Relaxed structures from a DFT study of the aqueous equilibrium [SnCl2(OH)2(H2O)2] ⇌ [SnCl2(OH)3(H2O)]⁻ + H⁺

They can include metastable forms and fragments. Learned potentials proposed many of the starting structures.

A dissolved species (2 Cl, 6 H, 4 O and 1 Sn atoms, singlet), relaxed in B3LYP-D4 in a continuum of water:
13
pbc="F F F"
Sn 0.165 -0.285 0.672
Cl -0.646 -1.642 2.499
Cl 1.689 -1.965 -0.187
O -1.304 -1.296 -0.75
O 0.835 0.873 -1.182
O 1.504 0.742 1.78
O -1.349 1.048 0.648
H 1.163 0.358 -1.941
H -1.219 1.698 1.358
H -2.036 -0.709 -1.014
H 1.992 1.373 1.226
H -0.937 -1.659 -1.576
H 0.144 1.464 -1.532

A dissolved species (2 Cl, 4 H, 3 O and 1 Sn atoms, singlet), relaxed in B3LYP-D4 in a continuum of water:
10
pbc="F F F"
Sn -0.549 -0.098 -0.385
Cl -0.117 -2.375 -0.869
Cl -2.535 0.152 -1.725
O 1.316 -0.104 0.946
O -1.511 0.266 1.31
O 0.604 1.213 -1.332
H 1.363 -0.78 1.645
H 2.169 -0.135 0.478
H -0.902 0.319 2.066
H 0.163 1.542 -2.134

A dissolved species (2 Cl, 6 H, 4 O and 1 Sn atoms, singlet), relaxed in B3LYP-D4 in a continuum of water:
13
pbc="F F F"
Sn 0.18 -0.635 -0.15
Cl -1.096 -0.054 -2.143
Cl 1.246 -0.4 2.027
O -1.551 0.437 0.905
O 1.763 -1.422 -1.104
O -0.701 -2.405 0.2
O 1.016 1.478 -0.447
H 2.403 -0.734 -1.349
H -1.575 -2.291 0.604
H 0.465 2.082 -0.977
H -2.074 1.048 0.355
H -1.321 0.932 1.713
H 1.244 1.963 0.367

A dissolved species (2 Cl, 6 H, 4 O and 1 Sn atoms, singlet), relaxed in B3LYP-D4 in a continuum of water:
13
pbc="F F F"
Sn 0.638 0.196 -0.279
Cl 2.847 -0.793 -0.057
Cl 1.245 2.031 -1.753
O -1.532 0.87 -0.356
O -0.062 -1.065 -1.682
O 0.628 1.239 1.439
O -0.196 -1.382 1.129
H -0.629 -1.043 1.932
H 1.287 1.951 1.41
H -2.154 0.228 -0.742
H 0.659 -1.367 -2.258
H -1.905 1.132 0.503
H -0.827 -1.997 0.715

A dissolved species with 12 outer waters (2 Cl, 30 H, 16 O and 1 Sn atoms, singlet), relaxed in B3LYP-D4 in a continuum of water:
49
pbc="F F F"
Sn -0.142 -0.366 1.222
Cl -1.367 -0.822 3.308
Cl 0.58 -2.719 1.16
O -1.849 -1.017 0.004
O 0.855 -0.057 -0.681
O 1.521 0.334 2.155
O -1.016 1.475 1.039
H 0.985 -0.817 -1.315
H -0.369 2.174 1.263
H -2.205 -0.249 -0.527
H 2.341 0.061 1.678
H -1.627 -1.735 -0.675
H 0.571 0.742 -1.244
O 1.337 2.986 1.808
H 1.512 2.027 2.021
H 1.297 3.454 2.655
O 5.248 -4.579 -0.859
H 5.551 -4.933 -0.007
H 4.946 -5.358 -1.352
O 1.028 4.062 -0.707
H 1.136 3.718 0.211
H 0.377 4.776 -0.633
O -4.455 -0.609 2.259
H -4.542 -1.003 1.377
H -3.563 -0.877 2.553
O 0.16 1.939 -2.197
H 0.425 2.746 -1.688
H -0.814 1.881 -2.106
O 3.319 -2.652 -0.602
H 2.668 -2.949 0.059
H 3.993 -3.373 -0.669
O -1.281 -2.795 -1.836
H -0.331 -2.652 -2.057
H -1.328 -3.7 -1.49
O -3.593 2.054 1.91
H -2.656 1.867 1.663
H -3.976 1.162 2.063
O -2.405 1.314 -1.241
H -3.288 1.741 -1.153
H -1.915 1.597 -0.426
O -4.783 2.541 -0.503
H -4.811 3.492 -0.686
H -4.403 2.463 0.411
O 3.905 -0.332 0.839
H 3.771 -1.129 0.275
H 4.083 0.386 0.214
O 1.337 -2.083 -2.36
H 1.616 -1.799 -3.244
H 2.154 -2.389 -1.89

A dissolved species (2 Cl, 5 H, 4 O and 1 Sn atoms, charge -1, singlet), relaxed in B3LYP-D4 in a continuum of water:
12
pbc="F F F"
Sn -0.164 -0.532 0.017
Cl -2.153 0.588 1.071
Cl -1.27 -2.735 -0.039
O 1.609 -1.156 -0.767
O -0.779 0.104 -1.82
O 0.843 1.598 0.079
O 0.703 -0.718 1.847
H 1.544 -1.209 -1.733
H -1.71 0.375 -1.785
H 0.986 1.939 0.978
H 0.048 -0.541 2.54
H 0.343 2.288 -0.388

A dissolved species (2 Cl, 3 H, 3 O and 1 Sn atoms, charge -1, singlet), relaxed in B3LYP-D4 in a continuum of water:
9
pbc="F F F"
Sn 0.298 -0.026 0.059
Cl -2.158 0.169 -0.441
Cl 2.684 -0.216 0.543
O -0.047 0.415 1.989
O 0.282 -1.94 -0.553
O 0.693 1.446 -1.251
H -0.616 -2.184 -0.833
H -0.138 1.77 -1.637
H -0.998 0.566 2.123

A dissolved species (2 Cl, 3 H, 3 O and 1 Sn atoms, charge -1, singlet), relaxed in B3LYP-D4 in a continuum of water:
9
pbc="F F F"
Sn -0.087 -0.052 0.018
Cl 2.055 1.141 -0.415
Cl -2.2 -1.239 0.453
O 0.428 -0.343 1.939
O -1.065 1.623 -0.508
O 0.362 -1.428 -1.376
H 1.304 0.046 2.105
H -2.023 1.472 -0.448
H 1.227 -1.222 -1.769

A dissolved species (2 Cl, 5 H, 4 O and 1 Sn atoms, charge -1, singlet), relaxed in B3LYP-D4 in a continuum of water:
12
pbc="F F F"
Sn 0.004 -0.226 0.345
Cl 1.012 -2.194 -0.781
Cl -2.236 -0.818 -0.578
O -0.66 1.652 0.775
O 1.848 0.451 0.874
O -0.348 -1.144 2.131
O 0.444 0.744 -1.768
H -0.068 1.559 -1.91
H -1.62 1.704 0.651
H -1.155 -1.68 2.091
H 2.519 -0.229 0.709
H 0.261 0.181 -2.539

A dissolved species (2 Cl, 5 H, 4 O and 1 Sn atoms, charge -1, singlet), relaxed in B3LYP-D4 in a continuum of water:
12
pbc="F F F"
Sn -0.391 0.138 0.035
Cl -0.898 -1.18 -2.014
Cl 0.336 1.382 2.047
O 1.85 -0.598 -0.207
O -2.311 0.794 0.269
O -0.501 -1.594 1.101
O 0.331 1.663 -1.105
H 2.141 -1.173 0.522
H 2.494 0.129 -0.246
H -2.884 0.39 -0.401
H -0.378 -1.391 2.043
H 0.21 1.44 -2.042

A dissolved species with 12 outer waters (2 Cl, 29 H, 16 O and 1 Sn atoms, charge -1, singlet), relaxed in B3LYP-D4 in a continuum of water:
48
pbc="F F F"
Sn -1.173 -1.34 0.136
Cl -3.463 -1.379 1.251
Cl -1.144 -3.805 -0.002
O 0.707 -1.175 -0.651
O -2.039 -1.112 -1.705
O -1.381 0.87 0.257
O -0.292 -1.291 1.985
H 0.765 -1.415 -1.602
H -2.925 -0.697 -1.64
H -1.196 1.31 1.131
H -0.908 -1.003 2.692
H -0.856 1.375 -0.431
O -0.776 2.026 2.614
H -0.753 2.992 2.684
H 0.17 1.711 2.605
O 2.195 1.007 -0.321
H 3.119 0.672 -0.348
H 1.639 0.188 -0.454
O -0.299 4.868 -2.105
H -1.119 5.109 -1.649
H -0.183 3.906 -1.916
O 1.152 -1.665 -3.39
H 0.753 -2.485 -3.716
H 0.504 -0.958 -3.618
O 4.593 -0.398 -0.016
H 5.114 -0.637 -0.797
H 4.03 -1.195 0.173
O 1.546 0.72 2.373
H 0.965 -0.069 2.233
H 1.859 0.93 1.462
O 0.046 2.176 -1.592
H -0.162 1.592 -2.363
H 0.947 1.917 -1.294
O -0.709 0.338 -3.463
H -1.288 0.571 -4.204
H -1.271 -0.194 -2.82
O -4.597 0.145 -1.367
H -4.461 1.105 -1.36
H -4.539 -0.116 -0.429
O -2.056 -0.064 3.924
H -1.7 0.78 3.567
H -2.803 -0.277 3.339
O 2.852 -2.459 0.407
H 2.572 -2.674 1.325
H 2.046 -2.03 0.018
O 1.62 -2.973 2.871
H 2.022 -2.521 3.627
H 0.876 -2.378 2.583

A dissolved species with 12 outer waters (2 Cl, 27 H, 15 O and 1 Sn atoms, charge -1, singlet), relaxed in B3LYP-D4 in a continuum of water:
45
pbc="F F F"
Sn 0.753 0.63 0.715
Cl -1.71 1.064 0.954
Cl 3.183 0.232 0.4
O 1.088 0.911 2.661
O 0.427 -1.248 0.079
O 0.947 2.145 -0.577
H -0.537 -1.467 -0.019
H 0.108 2.652 -0.725
H 0.291 0.713 3.218
O -0.885 -2.466 3.947
H -0.172 -2.662 3.281
H -1.685 -2.875 3.586
O 0.941 -1.41 -2.643
H 0.857 -1.395 -1.66
H 1.13 -0.472 -2.879
O -3.001 0.432 -3.829
H -2.542 -0.405 -3.574
H -3.654 0.582 -3.129
O 1.311 1.304 -3.11
H 2.143 1.637 -3.479
H 1.279 1.631 -2.17
O -1.296 3.579 -1.295
H -1.32 3.206 -2.215
H -2.009 3.124 -0.822
O 3.413 -1.679 3.043
H 3.457 -1.047 2.299
H 4.213 -2.22 2.95
O -1.671 -1.85 -3.097
H -0.685 -1.711 -3.018
H -1.79 -2.636 -3.652
O -1.088 0.243 4.193
H -1.061 -0.745 4.107
H -1.804 0.52 3.599
O 2.421 3.204 3.286
H 1.939 2.366 3.077
H 3.267 2.913 3.657
O 1.086 -2.962 2.15
H 0.875 -2.391 1.374
H 1.918 -2.579 2.51
O -1.14 2.481 -3.791
H -1.791 1.74 -3.817
H -0.265 2.05 -3.663
O -2.176 -1.985 -0.388
H -2.104 -1.976 -1.373
H -2.661 -1.176 -0.163
